Relaxed point defects in La3BiO6 (Ibca)

Each is one defect in a periodic cell, named by the atoms that it adds and removes. Nearby atoms may have rearranged, and its site needn't be the most stable one. Unless it was free, the lattice is the bulk crystal's, which may come from another functional.

O in place of one La atom (Bi8La23O49, charge +1), loosely relaxed in r2SCAN:
80
Lattice="-11.2838 0 0 0 -11.2958 0 0 0 11.352" pbc="T T T"
La -8.542 -5.941 0.031
La -8.479 -0.252 0.03
La -11.233 -2.835 0.268
La -5.825 -8.477 0.472
O -1.892 -1.589 0.947
O -1.539 -9.475 1.18
O -10.583 -6.953 1.19
O -9.615 -4.235 1.297
O -4.028 -6.946 1.365
O -4.519 -4.128 1.4
O -7.134 -10.17 1.49
O -6.551 -1.609 1.47
O -6.759 -6.437 1.587
O -1.357 -4.487 1.67
O -9.916 -1.287 1.721
O -4.366 -10.29 1.798
Bi -11.1 -5.646 2.739
La -2.797 -2.8 2.713
La -2.858 -8.537 2.816
Bi -5.241 -5.615 2.758
La -8.406 -2.886 2.782
Bi -5.936 -0.066 2.821
Bi -0.304 -0.066 2.87
O -1.399 -6.935 3.841
O -4.358 -1.234 3.767
O -6.786 -4.587 3.865
O -1.191 -1.681 4.123
O -4.655 -7.106 4.151
O -3.998 -4.355 4.159
O -10.192 -10.64 4.282
O -1.733 -9.965 4.302
O -7.192 -1.341 4.26
O -6.187 -10.058 4.402
O -9.69 -7.027 4.403
O -9.626 -3.743 4.493
La -11.259 -8.599 5.298
La -5.605 -2.871 5.3
O -8.885 -7.814 5.408
La -8.4 -10.976 5.636
La -2.751 -5.94 5.62
La -2.883 -0.253 5.62
La -8.401 -5.446 5.685
La -11.14 -2.727 5.937
La -5.707 -8.421 5.976
O -1.675 -4.167 6.696
O -3.975 -9.85 6.837
O -4.254 -1.816 6.83
O -1.36 -7.458 6.857
O -9.416 -1.376 6.932
O -6.69 -4.088 7.088
O -10.223 -9.746 7.175
O -7.185 -6.913 7.217
O -1.293 -1.107 7.242
O -4.287 -6.785 7.281
O -7.046 -9.929 7.357
O -9.899 -4.428 7.39
La -2.845 -8.466 8.411
Bi -0.267 -5.626 8.431
La -2.746 -2.795 8.409
Bi -10.988 -11.282 8.502
Bi -5.35 -11.238 8.546
La -8.549 -8.447 8.502
Bi -5.941 -5.67 8.502
La -8.415 -2.812 8.538
O -1.398 -10.093 9.531
O -10.004 -6.773 9.573
O -4.122 -4.281 9.697
O -6.945 -1.145 9.696
O -1.074 -4.062 9.849
O -4.001 -1.321 9.884
O -4.601 -9.668 9.969
O -1.795 -7.065 10.007
O -7.323 -4.256 10.146
O -9.838 -1.798 10.084
O -9.591 -9.891 10.191
O -7.139 -7.539 10.212
La -5.584 -2.839 10.941
La -0.099 -8.461 10.984
La -2.879 -11.004 11.274
La -2.765 -5.401 11.257

O in place of one La atom (Bi8La23O49, charge +3), loosely relaxed in r2SCAN:
80
Lattice="-11.2838 0 0 0 -11.2958 0 0 0 11.352" pbc="T T T"
La -0.017 -2.794 0.253
La -5.763 -8.46 0.367
O -10.596 -6.92 1.24
O -3.986 -7.075 1.283
O -9.732 -4.266 1.344
O -7.078 -10.192 1.369
O -6.817 -6.462 1.402
O -4.422 -4.089 1.402
O -1.626 -1.307 1.388
O -0.996 -9.861 1.456
O -6.682 -1.642 1.494
O -4.311 -10.236 1.809
O -1.319 -4.44 1.77
O -10.081 -1.148 1.779
Bi -5.322 -5.69 2.683
Bi -11.051 -5.544 2.697
La -2.814 -8.473 2.796
La -2.912 -2.853 2.815
La -8.452 -2.843 2.829
Bi -0.414 -0.105 2.815
Bi -5.944 -0.034 2.767
O -1.26 -6.698 3.753
O -4.437 -1.193 3.769
O -7.074 -4.344 3.993
O -10.255 -10.616 4.078
O -10.297 -4.124 4.12
O -1.687 -10.042 4.222
O -1.189 -1.579 4.164
O -7.309 -1.331 4.238
O -6.292 -10.048 4.344
O -4.136 -7.436 4.361
O -9.968 -6.793 4.422
O -3.79 -4.015 4.613
O -8.92 -7.735 4.796
La -11.249 -8.598 5.264
La -5.691 -2.84 5.353
La -8.425 -10.976 5.538
La -2.762 -5.904 5.654
La -8.392 -5.46 5.674
La -2.913 -0.27 5.652
La -5.566 -8.477 5.925
La -11.262 -2.795 5.976
O -9.498 -1.42 6.812
O -3.883 -9.871 6.881
O -1.604 -4.233 6.944
O -10.125 -9.724 7.025
O -1.16 -7.307 6.95
O -7.188 -7.009 7.005
O -4.49 -1.581 7.047
O -6.824 -4.068 7.063
O -6.964 -10.128 7.327
O -9.913 -4.457 7.305
O -1.339 -1.175 7.268
O -4.27 -6.811 7.369
La -8.466 -8.5 8.448
Bi -0.293 -5.661 8.422
Bi -10.944 -0.011 8.43
Bi -5.364 -11.26 8.493
La -2.793 -8.471 8.489
Bi -5.962 -5.76 8.468
La -8.427 -2.825 8.486
La -2.838 -2.842 8.487
O -1.3 -10.102 9.616
O -9.952 -6.95 9.555
O -4.24 -4.399 9.681
O -6.943 -1.193 9.652
O -6.976 -7.427 9.98
O -1.271 -3.955 9.998
O -9.96 -1.717 10.024
O -9.496 -9.908 10.119
O -4.341 -9.54 10.069
O -1.703 -7.102 10.092
O -7.466 -4.179 10.197
O -3.852 -1.446 10.178
La -11.255 -8.502 10.976
La -5.626 -2.887 10.981
La -2.859 -10.994 11.282
La -8.52 -5.941 11.286
La -2.794 -5.416 11.27
La -8.468 -0.267 11.34

O in place of one La atom (Bi8La23O49, charge -1), loosely relaxed in r2SCAN:
80
Lattice="-11.2838 0 0 0 -11.2958 0 0 0 11.352" pbc="T T T"
La -2.85 -10.953 0.01
La -8.444 -0.31 0.042
La -8.532 -5.969 0.094
La -11.274 -2.828 0.346
La -5.709 -8.396 0.453
O -7.052 -10.111 1.164
O -9.604 -7.902 1.214
O -10.656 -6.835 1.152
O -9.554 -4.191 1.249
O -7.019 -1.853 1.217
O -1.784 -1.45 1.15
O -1.404 -9.462 1.261
O -3.944 -6.847 1.461
O -4.502 -4.029 1.466
O -6.668 -6.323 1.564
O -1.375 -4.388 1.701
O -4.267 -10.014 1.84
O -9.959 -1.216 1.782
Bi -5.908 -11.208 2.749
La -2.747 -8.453 2.848
Bi -5.196 -5.569 2.822
La -8.408 -2.855 2.816
La -2.749 -2.759 2.825
Bi -0.249 -0.032 2.9
Bi -11.008 -5.592 3.078
O -6.779 -4.553 3.894
O -1.382 -6.823 4.019
O -4.146 -1.34 4.116
O -4.648 -7.125 4.203
O -3.969 -4.39 4.224
O -1.098 -1.619 4.234
O -10.125 -10.506 4.281
O -6.481 -9.962 4.385
O -9.925 -3.889 4.388
O -1.756 -9.832 4.478
O -9.805 -6.865 4.561
O -7.347 -1.619 4.578
La -11.186 -8.539 5.344
La -5.567 -2.819 5.373
La -8.361 -11.062 5.646
La -2.804 -5.954 5.736
La -8.432 -5.396 5.661
La -2.806 -0.256 5.709
La -5.653 -8.498 5.99
La -11.235 -2.797 6.036
O -1.843 -4.123 6.748
O -3.935 -9.876 6.944
O -7.329 -7.061 6.958
O -9.558 -1.377 7.002
O -10.001 -9.634 7.088
O -1.201 -7.327 7.06
O -6.79 -4.058 7.08
O -4.466 -1.602 7.14
O -4.273 -6.894 7.335
O -6.961 -10.069 7.399
O -9.918 -4.444 7.359
O -1.347 -1.228 7.36
La -8.431 -8.511 8.539
La -2.853 -8.479 8.537
Bi -0.298 -5.739 8.525
La -8.455 -2.864 8.514
La -2.797 -2.801 8.538
Bi -10.874 -0.016 8.509
Bi -6.011 -5.672 8.558
Bi -5.319 -0.015 8.567
O -9.976 -6.858 9.537
O -1.387 -10.11 9.624
O -6.974 -1.251 9.59
O -4.26 -4.448 9.665
O -9.571 -10.002 10.04
O -7.34 -4.346 10.042
O -1.232 -3.968 9.976
O -10.01 -1.713 9.988
O -4.373 -9.479 10.123
O -6.947 -7.38 10.071
O -1.691 -6.999 10.062
O -3.998 -1.385 10.111
La -0.013 -8.567 10.962
La -5.685 -2.887 10.987
La -2.743 -5.342 11.336

O in place of one La atom (Bi8La23O49, charge -3), loosely relaxed in r2SCAN:
80
Lattice="-11.2838 0 0 0 -11.2958 0 0 0 11.352" pbc="T T T"
La -8.444 -0.33 0.004
La -11.265 -2.816 0.304
La -5.749 -8.423 0.355
O -10.541 -6.97 1.119
O -1.817 -1.501 1.069
O -7.117 -10.102 1.152
O -1.336 -9.558 1.225
O -3.911 -7.034 1.174
O -7.027 -1.883 1.211
O -9.637 -4.242 1.281
O -6.83 -6.497 1.433
O -4.398 -3.982 1.364
O -4.277 -10.072 1.737
O -1.329 -4.476 1.712
O -9.983 -1.229 1.724
Bi -5.926 -11.233 2.728
Bi -11.021 -5.634 2.713
Bi -5.313 -5.627 2.743
La -2.806 -8.454 2.786
La -2.827 -2.81 2.816
La -8.444 -2.851 2.851
Bi -0.33 -0.054 2.856
O -1.34 -6.892 3.895
O -6.921 -4.478 3.968
O -4.209 -1.283 4.008
O -10.168 -10.513 4.196
O -1.158 -1.667 4.218
O -4.364 -7.332 4.3
O -9.653 -7.062 4.345
O -6.444 -9.952 4.356
O -1.749 -9.916 4.376
O -3.854 -4.207 4.448
O -9.896 -3.895 4.422
O -7.372 -1.512 4.512
La -11.243 -8.576 5.283
La -5.601 -2.838 5.337
O -8.885 -7.794 5.415
La -8.397 -10.974 5.569
La -2.785 -5.957 5.613
La -2.837 -0.282 5.646
La -8.413 -5.411 5.656
La -5.646 -8.469 5.938
La -11.205 -2.8 5.991
O -3.941 -9.871 6.871
O -1.673 -4.216 6.864
O -1.205 -7.349 6.963
O -9.548 -1.365 6.97
O -10.223 -9.757 7.134
O -7.141 -6.942 7.103
O -6.771 -4.08 7.079
O -4.411 -1.647 7.06
O -4.24 -6.821 7.343
O -1.339 -1.184 7.312
O -7.036 -10.017 7.352
O -9.889 -4.454 7.355
La -8.531 -8.464 8.416
La -2.834 -8.467 8.446
Bi -0.334 -5.663 8.447
Bi -5.315 -11.287 8.524
Bi -5.969 -5.731 8.506
La -8.423 -2.84 8.487
La -2.787 -2.809 8.489
Bi -10.933 -0.025 8.491
O -9.982 -6.867 9.506
O -1.396 -10.08 9.563
O -6.951 -1.216 9.578
O -4.165 -4.339 9.687
O -1.174 -3.983 9.932
O -4.427 -9.569 9.973
O -7.034 -7.434 9.984
O -1.717 -7.012 9.983
O -9.914 -1.814 10.028
O -3.994 -1.327 10.01
O -9.583 -9.918 10.084
O -7.366 -4.288 10.081
La -0.046 -8.487 10.935
La -5.647 -2.866 10.97
La -2.851 -10.961 11.318
La -8.535 -5.956 11.338
La -2.783 -5.354 11.301

O in place of one La atom (Bi8La23O49, charge -5), loosely relaxed in r2SCAN:
80
Lattice="-11.2838 0 0 0 -11.2958 0 0 0 11.352" pbc="T T T"
La -2.801 -5.317 0.008
La -3.023 -10.996 0.096
La -8.432 -5.799 0.068
La -0.038 -2.694 0.327
La -5.674 -8.394 0.363
O -3.981 -6.983 1.173
O -9.819 -4.262 1.179
O -1.706 -1.301 1.229
O -7.174 -9.873 1.343
O -1.396 -9.494 1.273
O -10.077 -7.313 1.308
O -4.259 -4.011 1.267
O -4.864 -1.232 1.271
O -6.98 -4.028 1.366
O -7.073 -6.892 1.736
O -1.402 -4.345 1.748
O -4.312 -9.846 1.91
O -10.12 -1.413 2.035
Bi -5.65 -5.321 2.582
Bi -5.824 -11.179 2.68
La -3.082 -2.616 2.707
La -8.509 -8.545 2.775
La -2.824 -8.3 2.848
Bi -11.041 -5.581 2.767
La -8.53 -2.93 2.821
Bi -0.341 -0.035 2.836
O -9.989 -10.094 3.963
O -1.369 -6.718 4.018
O -7.067 -4.467 4.148
O -4.313 -1.084 4.138
O -10.11 -4.03 4.245
O -1.247 -1.558 4.228
O -7.021 -9.444 4.393
O -4.325 -7.369 4.424
O -9.596 -7.042 4.389
O -4.025 -4.086 4.407
O -7.412 -1.476 4.356
O -1.724 -9.781 4.469
La 0 -8.409 5.336
La -5.721 -2.757 5.372
La -8.461 -10.962 5.62
La -2.927 -5.867 5.631
La -8.526 -5.381 5.715
La -2.829 -0.204 5.681
La -5.656 -8.423 6.009
La -0.049 -2.778 5.964
O -1.744 -4.199 6.847
O -9.588 -1.413 6.783
O -3.922 -9.813 6.898
O -9.916 -9.447 6.927
O -7.356 -6.995 6.998
O -6.951 -3.951 7.038
O -1.229 -7.276 7.071
O -4.486 -1.605 7.073
O -10.005 -4.405 7.322
O -1.425 -1.262 7.281
O -7.002 -10.106 7.356
O -4.298 -6.806 7.398
La -2.889 -8.446 8.521
Bi -0.334 -5.675 8.531
Bi -6.091 -5.579 8.507
La -2.799 -2.816 8.482
La -8.557 -2.714 8.509
Bi -5.311 -0.097 8.53
Bi -11.009 -11.207 8.582
La -8.453 -8.526 8.557
O -6.805 -1.432 9.355
O -1.441 -10.138 9.623
O -9.96 -6.812 9.572
O -4.346 -4.363 9.674
O -10.424 -1.688 9.738
O -9.801 -9.856 9.914
O -7.473 -4.286 9.906
O -3.857 -1.326 9.932
O -6.906 -7.236 10.015
O -1.293 -3.963 9.994
O -4.374 -9.501 10.082
O -1.673 -7.024 10.058
La -0.036 -8.49 11.001
La -5.661 -2.819 11.018

O in place of one La atom (Bi8La23O49, charge +2, atomic moments summing to 0.9 μB), relaxed in r2SCAN:
80
Lattice="-11.2838 0 0 0 -11.2958 0 0 0 11.352" pbc="T T T"
La -8.474 -0.263 0.011
La -0.019 -2.805 0.253
La -5.789 -8.453 0.375
O -10.583 -6.894 1.128
O -3.961 -7.127 1.212
O -9.642 -4.137 1.217
O -7.11 -10.175 1.395
O -6.844 -6.476 1.425
O -4.431 -4.077 1.376
O -1.646 -1.295 1.378
O -1.016 -9.852 1.456
O -6.645 -1.619 1.477
O -1.365 -4.433 1.71
O -4.34 -10.257 1.792
O -10.103 -1.127 1.775
Bi -5.355 -5.662 2.709
Bi -11.082 -5.595 2.701
La -2.872 -8.482 2.814
La -8.479 -2.863 2.839
La -2.921 -2.854 2.788
Bi -0.431 -0.105 2.809
Bi -5.96 -0.036 2.779
O -1.327 -6.882 3.817
O -4.427 -1.187 3.781
O -6.973 -4.393 3.956
O -10.28 -10.616 4.093
O -1.179 -1.605 4.149
O -1.719 -10.08 4.211
O -7.287 -1.306 4.232
O -6.293 -10.031 4.349
O -4.247 -7.401 4.336
O -9.954 -3.937 4.321
O -9.872 -6.917 4.479
O -3.796 -4.032 4.579
O -8.884 -7.812 5.006
La -0.037 -8.633 5.278
La -5.668 -2.834 5.339
La -8.437 -10.96 5.542
La -2.777 -5.933 5.64
La -8.39 -5.385 5.683
La -2.913 -0.292 5.657
La -5.596 -8.457 5.944
La -11.212 -2.789 5.972
O -9.478 -1.383 6.845
O -3.896 -9.877 6.865
O -1.216 -7.364 6.936
O -1.605 -4.24 6.902
O -7.201 -6.976 7.045
O -6.824 -4.041 7.047
O -4.457 -1.616 7.037
O -10.158 -9.732 7.058
O -6.981 -10.114 7.34
O -1.334 -1.153 7.281
O -4.267 -6.832 7.355
O -9.901 -4.431 7.36
Bi -0.303 -5.657 8.428
Bi -5.361 -11.258 8.494
La -8.48 -8.481 8.453
La -2.816 -8.468 8.48
Bi -5.982 -5.731 8.491
La -2.813 -2.854 8.47
La -8.422 -2.805 8.498
Bi -10.957 -0.007 8.45
O -9.955 -6.93 9.533
O -1.332 -10.111 9.611
O -4.217 -4.385 9.673
O -6.941 -1.175 9.67
O -1.219 -3.996 9.944
O -4.407 -9.584 10.032
O -6.977 -7.408 9.981
O -9.943 -1.718 10.034
O -9.492 -9.896 10.135
O -1.706 -7.091 10.052
O -7.376 -4.228 10.106
O -3.842 -1.442 10.154
La -11.266 -8.489 10.971
La -5.611 -2.876 10.971
La -2.876 -10.99 11.28
La -8.544 -5.912 11.295
La -2.8 -5.426 11.271

O in place of one La atom (Bi8La23O49, charge -2, atomic moments summing to 0.9 μB), loosely relaxed in r2SCAN:
80
Lattice="-11.2838 0 0 0 -11.2958 0 0 0 11.352" pbc="T T T"
La -8.463 -0.299 -0.001
La -11.255 -2.82 0.297
La -5.758 -8.43 0.351
O -10.562 -6.954 1.125
O -1.805 -1.508 1.059
O -7.109 -10.116 1.228
O -1.354 -9.569 1.232
O -3.923 -7.075 1.166
O -9.612 -4.229 1.285
O -4.39 -4.011 1.339
O -6.837 -6.522 1.445
O -6.796 -1.712 1.381
O -1.335 -4.477 1.703
O -9.948 -1.232 1.711
O -4.301 -10.168 1.752
Bi -5.931 -11.288 2.741
Bi -11.039 -5.634 2.715
Bi -5.323 -5.648 2.737
La -2.822 -8.476 2.79
La -2.838 -2.824 2.773
La -8.448 -2.852 2.858
Bi -0.335 -0.061 2.858
O -1.35 -6.907 3.872
O -4.323 -1.226 3.862
O -6.93 -4.479 3.97
O -10.182 -10.538 4.216
O -1.209 -1.665 4.207
O -4.377 -7.327 4.296
O -6.392 -10.006 4.378
O -1.754 -9.936 4.364
O -9.667 -7.063 4.352
O -9.869 -3.85 4.422
O -3.849 -4.161 4.458
O -7.343 -1.472 4.456
La -11.248 -8.586 5.287
La -5.625 -2.857 5.339
O -8.891 -7.799 5.409
La -8.414 -10.981 5.589
La -2.782 -5.947 5.605
La -2.863 -0.281 5.624
La -8.428 -5.413 5.666
La -5.647 -8.457 5.952
La -11.21 -2.785 5.98
O -3.943 -9.881 6.864
O -1.221 -7.354 6.948
O -1.666 -4.211 6.853
O -4.395 -1.65 7.011
O -9.533 -1.371 6.964
O -7.152 -6.938 7.108
O -6.783 -4.073 7.082
O -10.228 -9.757 7.15
O -4.249 -6.828 7.337
O -1.336 -1.147 7.291
O -7.037 -10.011 7.358
O -9.896 -4.443 7.358
La -8.536 -8.459 8.425
La -2.829 -8.475 8.443
Bi -0.329 -5.66 8.439
Bi -5.319 -11.28 8.515
Bi -5.97 -5.731 8.51
La -8.424 -2.839 8.506
La -2.78 -2.81 8.47
Bi -10.951 -0.029 8.485
O -9.985 -6.862 9.514
O -1.383 -10.086 9.557
O -6.955 -1.202 9.631
O -4.165 -4.325 9.683
O -1.17 -3.989 9.923
O -4.444 -9.599 9.965
O -7.025 -7.424 9.989
O -1.717 -7.026 9.976
O -9.9 -1.8 10.043
O -3.986 -1.337 9.985
O -9.555 -9.898 10.13
O -7.353 -4.261 10.123
La -0.055 -8.488 10.95
La -5.609 -2.854 10.963
La -2.84 -10.983 11.303
La -8.541 -5.952 11.344
La -2.78 -5.372 11.288

O in place of one La atom (Bi8La23O49, charge -4, atomic moments summing to 0.9 μB), relaxed in r2SCAN:
80
Lattice="-11.2838 0 0 0 -11.2958 0 0 0 11.352" pbc="T T T"
La -8.442 -5.809 0.044
La -2.824 -5.313 0.006
La -3.043 -10.995 0.128
La -0.071 -2.674 0.312
La -5.676 -8.405 0.375
O -9.848 -4.255 1.138
O -4 -6.993 1.186
O -1.392 -9.508 1.302
O -10.01 -7.371 1.282
O -7.01 -4.072 1.341
O -4.276 -4.009 1.296
O -1.728 -1.288 1.258
O -4.942 -1.241 1.345
O -7.148 -9.973 1.401
O -7.071 -6.913 1.745
O -1.421 -4.327 1.78
O -4.32 -9.847 1.958
O -10.154 -1.417 2.02
Bi -5.677 -5.324 2.576
La -3.089 -2.602 2.728
Bi -5.862 -11.17 2.78
La -8.535 -8.549 2.76
Bi -11.064 -5.553 2.755
La -8.553 -2.933 2.762
Bi -0.368 -0.026 2.831
La -2.821 -8.291 2.872
O -9.968 -10.079 3.968
O -1.357 -6.687 4.037
O -7.09 -4.396 4.14
O -7.29 -1.342 4.078
O -4.362 -0.962 4.14
O -10.149 -4.054 4.198
O -1.284 -1.556 4.242
O -6.835 -9.612 4.302
O -4.314 -7.352 4.446
O -9.538 -7.073 4.38
O -1.711 -9.767 4.491
O -4.031 -4.001 4.478
La -11.27 -8.39 5.339
La -5.747 -2.723 5.369
La -8.46 -10.957 5.614
La -2.922 -5.844 5.651
La -8.531 -5.378 5.707
La -2.809 -0.181 5.71
La -0.063 -2.799 5.947
La -5.625 -8.439 6.02
O -9.462 -1.521 6.615
O -3.908 -9.804 6.935
O -9.871 -9.44 6.889
O -1.739 -4.204 6.889
O -7.342 -7 6.97
O -6.95 -3.944 7.017
O -1.217 -7.269 7.09
O -4.496 -1.587 7.077
O -7.001 -10.112 7.329
O -10.017 -4.437 7.314
O -1.41 -1.276 7.281
O -4.284 -6.826 7.407
La -8.451 -8.523 8.545
Bi -0.337 -5.672 8.533
Bi -6.086 -5.577 8.517
La -2.805 -2.807 8.504
La -8.567 -2.728 8.485
Bi -5.324 -0.097 8.538
Bi -11.027 -11.188 8.606
La -2.878 -8.433 8.554
O -6.816 -1.448 9.336
O -1.429 -10.185 9.644
O -9.956 -6.825 9.568
O -4.362 -4.362 9.681
O -10.453 -1.686 9.7
O -9.796 -9.864 9.904
O -7.48 -4.285 9.884
O -6.895 -7.239 10.014
O -1.327 -3.95 10.019
O -3.89 -1.328 9.971
O -4.353 -9.486 10.118
O -1.669 -7.032 10.104
La -0.018 -8.502 11.016
La -5.683 -2.824 11.023

O in place of one La atom (Bi8La23O49, charge -6, atomic moments summing to 0.6 μB), loosely relaxed in r2SCAN:
80
Lattice="-11.2838 0 0 0 -11.2958 0 0 0 11.352" pbc="T T T"
La -2.993 -11.009 0.083
La -8.416 -5.774 0.087
La -5.683 -8.422 0.342
La 0.001 -2.706 0.324
O -3.981 -6.993 1.157
O -9.786 -4.247 1.221
O -1.628 -1.305 1.204
O -1.36 -9.494 1.282
O -10.117 -7.253 1.325
O -4.247 -4.045 1.275
O -4.57 -1.256 1.28
O -7.18 -9.832 1.385
O -6.954 -4.044 1.376
O -4.308 -9.854 1.716
O -7.083 -6.902 1.723
O -1.382 -4.356 1.693
O -10.102 -1.407 2.04
Bi -5.628 -5.348 2.592
Bi -5.888 -0.036 2.596
La -3.039 -2.629 2.694
La -8.527 -8.538 2.776
La -2.877 -8.365 2.829
Bi -11.023 -5.574 2.785
La -8.47 -2.871 2.827
Bi -0.337 -0.042 2.818
O -10.013 -10.096 3.971
O -1.395 -6.764 3.965
O -7.058 -4.486 4.154
O -1.232 -1.562 4.232
O -4.292 -1.245 4.168
O -10.079 -3.977 4.28
O -4.35 -7.395 4.41
O -9.65 -7.005 4.393
O -4.022 -4.17 4.365
O -1.758 -9.81 4.455
O -7.181 -9.303 4.488
O -7.438 -1.492 4.516
La -0.038 -8.424 5.308
La -5.691 -2.799 5.378
La -8.473 -10.932 5.644
La -2.923 -5.895 5.6
La -8.546 -5.357 5.716
La -2.859 -0.236 5.661
La -5.68 -8.423 6.011
La -0.043 -2.761 5.975
O -1.75 -4.201 6.826
O -9.631 -1.362 6.847
O -3.939 -9.832 6.881
O -9.967 -9.435 6.95
O -1.261 -7.294 7.031
O -7.366 -6.962 7.017
O -6.967 -3.949 7.063
O -4.468 -1.642 7.075
O -1.436 -1.245 7.286
O -7.027 -10.073 7.392
O -4.305 -6.799 7.386
O -10.01 -4.375 7.353
La -2.897 -8.457 8.497
Bi -0.343 -5.661 8.508
Bi -6.103 -5.558 8.523
La -2.804 -2.82 8.474
La -8.534 -2.68 8.528
Bi -5.305 -0.085 8.526
Bi -10.998 -11.2 8.583
La -8.474 -8.492 8.56
O -6.799 -1.4 9.414
O -1.434 -10.094 9.607
O -9.977 -6.782 9.587
O -4.344 -4.328 9.694
O -10.397 -1.678 9.756
O -9.797 -9.837 9.928
O -7.467 -4.263 9.92
O -3.859 -1.315 9.898
O -4.415 -9.542 10.009
O -6.927 -7.215 10.004
O -1.688 -7.03 10.035
O -1.254 -3.988 9.959
La -0.042 -8.471 11
La -5.634 -2.777 11.085
La -2.799 -5.329 11.346

O in place of one Bi atom (Bi7La24O49, charge -1), loosely relaxed in r2SCAN:
80
Lattice="-11.2838 0 0 0 -11.2958 0 0 0 11.352" pbc="T T T"
La -2.778 -10.915 0.013
La -8.444 -5.906 -0.001
La -2.772 -5.331 0.004
La -5.665 -8.425 0.349
La -11.255 -2.728 0.324
O -2.046 -1.646 0.743
O -1.507 -9.312 1.142
O -7.346 -9.855 1.235
O -3.955 -7.007 1.234
O -9.581 -4.268 1.237
O -4.405 -3.986 1.297
O -6.755 -1.646 1.299
O -10.046 -7.286 1.38
O -9.741 -1.338 1.468
O -4.339 -10.08 1.701
O -7.017 -6.881 1.654
O -1.339 -4.409 1.693
La -2.851 -2.76 2.696
Bi -5.958 -11.262 2.81
La -2.798 -8.487 2.847
Bi -10.924 -5.625 2.825
Bi -5.291 -5.627 2.831
La -8.47 -2.763 2.776
La -8.474 -8.478 2.869
O -1.324 -6.816 3.934
O -4.326 -1.146 3.906
O -6.993 -4.405 3.964
O -9.751 -9.899 4.179
O -1.171 -1.548 4.218
O -6.776 -9.585 4.344
O -4.438 -7.232 4.293
O -4.037 -4.297 4.315
O -10.005 -3.928 4.302
O -9.595 -6.961 4.405
O -7.338 -1.4 4.423
O -2.062 -9.571 4.853
O -2.013 -2.587 4.914
La -11.268 -8.514 5.314
La -5.645 -2.813 5.272
La -2.762 -5.887 5.598
La -8.429 -5.345 5.638
La -2.796 -0.296 5.628
La -8.411 -10.959 5.658
La -5.563 -8.424 5.996
La -11.205 -2.824 6.016
O -7.272 -7.073 6.903
O -9.544 -1.344 6.93
O -1.18 -7.266 7.047
O -1.649 -4.31 7.037
O -6.792 -4.006 7.025
O -4.036 -10.043 7.132
O -9.988 -9.594 7.104
O -4.622 -1.488 7.091
O -4.208 -6.856 7.334
O -9.852 -4.372 7.351
O -1.307 -1.173 7.391
O -6.825 -10.156 7.521
La -2.702 -8.435 8.422
Bi -10.889 -11.264 8.497
Bi -5.247 -11.263 8.488
Bi -5.919 -5.614 8.492
Bi -0.322 -5.625 8.502
La -8.397 -2.799 8.451
La -2.688 -2.794 8.536
La -8.421 -8.437 8.558
O -6.824 -1.077 9.465
O -1.33 -10.031 9.579
O -4.215 -4.36 9.605
O -9.854 -6.872 9.659
O -4.038 -1.196 9.822
O -4.609 -9.746 9.88
O -1.183 -3.973 9.939
O -9.954 -1.677 9.901
O -6.82 -7.246 9.962
O -1.679 -6.99 10.007
O -9.567 -9.885 10.102
O -7.251 -4.181 10.08
La -11.274 -8.442 11.025
La -5.556 -2.795 10.975
La -8.414 -0.279 11.329

O in place of one Bi atom (Bi7La24O49, charge -3), loosely relaxed in r2SCAN:
80
Lattice="-11.2838 0 0 0 -11.2958 0 0 0 11.352" pbc="T T T"
La -2.771 -10.947 0.016
La -8.442 -5.941 0.01
La -5.622 -8.453 0.336
La -11.267 -2.757 0.361
O -1.936 -1.607 0.897
O -1.502 -9.308 1.138
O -7.327 -9.87 1.211
O -3.958 -7.003 1.251
O -9.562 -4.294 1.262
O -4.405 -3.996 1.322
O -10.066 -7.301 1.381
O -6.773 -1.668 1.358
O -9.743 -1.375 1.506
O -4.319 -10.097 1.717
O -7.001 -6.883 1.658
O -1.343 -4.444 1.705
La -2.842 -2.782 2.715
Bi -5.957 -11.273 2.818
La -8.47 -8.486 2.843
La -2.787 -8.496 2.848
Bi -10.913 -5.632 2.832
Bi -5.287 -5.639 2.834
La -8.464 -2.772 2.813
O -1.326 -6.808 3.938
O -4.307 -1.151 3.9
O -6.987 -4.422 3.97
O -9.752 -9.886 4.147
O -1.155 -1.571 4.219
O -6.794 -9.582 4.295
O -4.426 -7.253 4.296
O -4.04 -4.32 4.331
O -10.028 -3.93 4.314
O -9.573 -6.955 4.394
O -7.318 -1.398 4.449
O -1.942 -9.645 4.715
O -2.012 -2.592 4.932
La -11.273 -8.506 5.289
La -5.61 -2.806 5.3
La -2.776 -5.906 5.623
La -8.431 -5.323 5.644
La -2.79 -0.288 5.635
La -8.441 -10.954 5.666
La -5.609 -8.461 6.009
La -11.217 -2.84 6.048
O -7.295 -7.003 6.92
O -9.54 -1.374 6.934
O -3.988 -9.952 6.99
O -1.21 -7.277 7.033
O -6.819 -3.962 7.039
O -4.4 -1.652 7.041
O -10.063 -9.585 7.084
O -1.658 -4.327 7.051
O -6.998 -10.004 7.367
O -4.247 -6.844 7.353
O -9.886 -4.412 7.353
O -1.295 -1.159 7.398
Bi -10.912 -11.272 8.505
Bi -5.26 -11.281 8.502
La -8.456 -8.45 8.508
La -2.771 -8.478 8.458
Bi -5.95 -5.635 8.495
Bi -0.357 -5.637 8.508
La -8.438 -2.811 8.512
La -2.765 -2.773 8.521
O -1.311 -10.074 9.583
O -4.246 -4.399 9.615
O -6.993 -1.247 9.632
O -9.875 -6.856 9.674
O -10.048 -1.69 9.927
O -4.378 -9.597 9.957
O -6.821 -7.297 9.95
O -1.687 -6.994 10.02
O -1.201 -3.992 9.962
O -3.994 -1.315 9.983
O -9.56 -9.877 10.103
O -7.293 -4.259 10.086
La -11.282 -8.447 11.006
La -5.605 -2.796 10.975
La -2.79 -5.335 11.347
La -8.445 -0.3 11.337
